Relaxed structures from a DFT study of gaseous SnCl3(NH2); name: amidotrichlorotin

They can include metastable forms and fragments. An ion may have rearranged or come apart. Learned potentials proposed many of the starting structures.

The neutral form of SnCl3(NH2) (3 Cl, 2 H, 1 N and 1 Sn atoms, singlet), relaxed in ωB97X-D3(BJ):
7
pbc="F F F"
Sn -0.194 0.224 0.554
Cl 1.721 0.796 1.687
Cl -1.449 2.122 0.361
Cl -1.286 -1.323 1.83
N 0.086 -0.532 -1.26
H 0.603 -1.402 -1.264
H 0.52 0.114 -1.908

The cation of SnCl3(NH2) (3 Cl, 2 H, 1 N and 1 Sn atoms, charge +1, doublet), relaxed in ωB97X-D3(BJ):
7
pbc="F F F"
Sn -0.224 0.346 0.852
Cl 1.809 0.972 1.556
Cl -1.629 1.972 0.213
Cl -1.137 -1.473 1.789
N 0.302 -0.465 -1.124
H -0.194 -1.235 -1.584
H 1.074 -0.117 -1.702

The anion of SnCl3(NH2) (3 Cl, 2 H, 1 N and 1 Sn atoms, charge -1, doublet), relaxed in ωB97X-D3(BJ):
7
pbc="F F F"
Sn -0.434 0.352 0.729
Cl 1.814 0.805 1.497
Cl -0.983 2.563 -0.315
Cl -0.85 -1.83 1.887
N -0.185 -0.549 -1.08
H 0.346 -1.407 -0.988
H 0.292 0.067 -1.729
